Relaxed structures: I41/amd Sn(100) on Cmcm ScGe(010)

5 cells of Sn(100) on 6 of ScGe(010), with [012] along [102]; the film is strained by −0.4% and −2.3% in the plane and +1.0% along its normal. The learned potential PET-MAD placed the film on the substrate, for up to three pairs of terminations. DFT then relaxed up to 6 Å on each side of the interface, with the rest of the substrate held and the rest of the film rigid, and the same atoms of each slab alone.

The interface (Ge36Sc36Sn40), relaxed in r2SCAN+rVV10:
112
Lattice="7.5165 4.0087 0 -7.5165 8.0175 0 0 0 38.4" pbc="T T F"
Sc -0.949 4.014 7.188
Sc 2.809 4.014 7.188
Sc 6.567 4.014 7.188
Sc -4.707 8.022 7.188
Sc -0.949 8.022 7.188
Sc 2.809 8.022 7.188
Ge 0.929 2.009 7.422
Ge -2.829 6.018 7.422
Ge 0.929 6.018 7.422
Ge 4.688 6.018 7.422
Ge -2.829 10.026 7.422
Ge 0.93 10.026 7.422
Ge -0.948 2.005 9.321
Ge 2.811 2.005 9.321
Ge -4.706 6.013 9.321
Ge -0.948 6.013 9.321
Ge 2.811 6.013 9.321
Ge -0.947 10.022 9.321
Sc -2.826 4.009 9.794
Sc 0.932 4.009 9.794
Sc 4.69 4.009 9.794
Sc -6.585 8.018 9.794
Sc -2.826 8.018 9.794
Sc 0.932 8.018 9.794
Sc -0.94 2.004 12.064
Sc 2.819 2.004 12.064
Sc -4.698 6.013 12.064
Sc -0.94 6.013 12.064
Sc 2.819 6.013 12.064
Sc -0.94 10.022 12.064
Ge -2.819 4.009 12.536
Ge 0.94 4.009 12.536
Ge 4.698 4.009 12.536
Ge -6.577 8.017 12.536
Ge -2.819 8.017 12.536
Ge 0.94 8.017 12.536
Ge -0.94 4.009 14.341
Ge 2.819 4.009 14.341
Ge 6.577 4.009 14.341
Ge -4.698 8.017 14.341
Ge -0.94 8.017 14.341
Ge 2.819 8.017 14.341
Sc 0.94 2.004 14.813
Sc -2.819 6.013 14.813
Sc 0.94 6.013 14.813
Sc 4.698 6.013 14.813
Sc -2.819 10.022 14.813
Sc 0.94 10.022 14.813
Sc -0.931 3.996 17.092
Sc 2.822 4.007 17.082
Sc 6.567 4.021 17.091
Sc -4.69 8.004 17.092
Sc -0.938 8.013 17.081
Sc 2.812 8.03 17.092
Ge 0.95 1.996 17.571
Ge -2.811 6.001 17.576
Ge 0.943 6.01 17.562
Ge 4.691 6.025 17.577
Ge -2.817 10.018 17.567
Ge 0.929 10.029 17.57
Ge -0.943 2.005 19.361
Ge 2.852 1.969 19.354
Ge -4.7 6.018 19.361
Ge -0.904 5.979 19.351
Ge 2.792 6.041 19.354
Ge -0.969 10.045 19.352
Sc 1 3.971 19.897
Sc 4.642 4.034 19.901
Sc -6.589 8.018 19.931
Sc -2.752 7.981 19.903
Sc 0.892 8.047 19.894
Sc -2.824 4.014 19.957
Sn 0.717 1.773 22.419
Sn 2.784 4.119 22.421
Sn -0.312 4.916 22.432
Sn -3.243 5.844 22.405
Sn 5.211 6.266 22.408
Sn 2.296 7.222 22.431
Sn -0.837 7.992 22.421
Sn 1.267 10.305 22.422
Sn 5.919 3.234 22.457
Sn -3.898 8.955 22.46
Sn 3.138 3.974 25.344
Sn -1.159 8.137 25.343
Sn 0.369 1.722 25.372
Sn 0.133 4.778 25.37
Sn -2.893 5.574 25.358
Sn -5.908 6.386 25.378
Sn 4.866 6.535 25.365
Sn 1.841 7.329 25.367
Sn -4.154 8.907 25.388
Sn -1.382 11.219 25.382
Sn 0.997 1.551 28.357
Sn -2.01 2.353 28.357
Sn 5.492 3.355 28.354
Sn 2.485 4.156 28.354
Sn -0.521 4.958 28.354
Sn -3.528 5.76 28.354
Sn 2.5 7.163 28.357
Sn -0.506 7.965 28.357
Sn -3.513 8.767 28.357
Sn 0.982 10.57 28.354
Sn 0.262 1.744 31.268
Sn 3.218 3.965 31.262
Sn 0.211 4.766 31.262
Sn -2.796 5.568 31.262
Sn -5.802 6.37 31.262
Sn 4.772 6.554 31.268
Sn 1.765 7.356 31.268
Sn -1.241 8.158 31.268
Sn -4.248 8.959 31.268
Sn -1.292 11.18 31.262

The strained slab of I41/amd Sn(100) alone (Sn40), relaxed in r2SCAN+rVV10:
40
Lattice="7.5165 4.0087 0 -7.5165 8.0175 0 0 0 22.4" pbc="T T F"
Sn 0.929 1.576 6.777
Sn -2.078 2.378 6.777
Sn 5.562 3.325 6.775
Sn 2.555 4.127 6.775
Sn -0.451 4.929 6.775
Sn -3.458 5.731 6.775
Sn 2.432 7.188 6.778
Sn -0.574 7.99 6.778
Sn -3.581 8.792 6.778
Sn 1.052 10.541 6.775
Sn 0.33 1.723 9.698
Sn 3.151 3.983 9.696
Sn 0.145 4.784 9.696
Sn -2.862 5.586 9.695
Sn -5.868 6.388 9.696
Sn 4.84 6.533 9.698
Sn 1.834 7.335 9.698
Sn -1.173 8.137 9.699
Sn -4.18 8.939 9.698
Sn -1.358 11.198 9.696
Sn 0.999 1.55 12.658
Sn -2.008 2.352 12.658
Sn 5.494 3.354 12.654
Sn 2.487 4.155 12.654
Sn -0.52 4.957 12.654
Sn -3.526 5.759 12.654
Sn 2.502 7.162 12.658
Sn -0.505 7.964 12.658
Sn -3.511 8.766 12.658
Sn 0.984 10.569 12.654
Sn 0.264 1.743 15.568
Sn 3.219 3.964 15.562
Sn 0.213 4.765 15.562
Sn -2.794 5.567 15.562
Sn -5.8 6.369 15.562
Sn 4.774 6.553 15.568
Sn 1.767 7.355 15.568
Sn -1.24 8.157 15.568
Sn -4.246 8.958 15.568
Sn -1.291 11.179 15.562
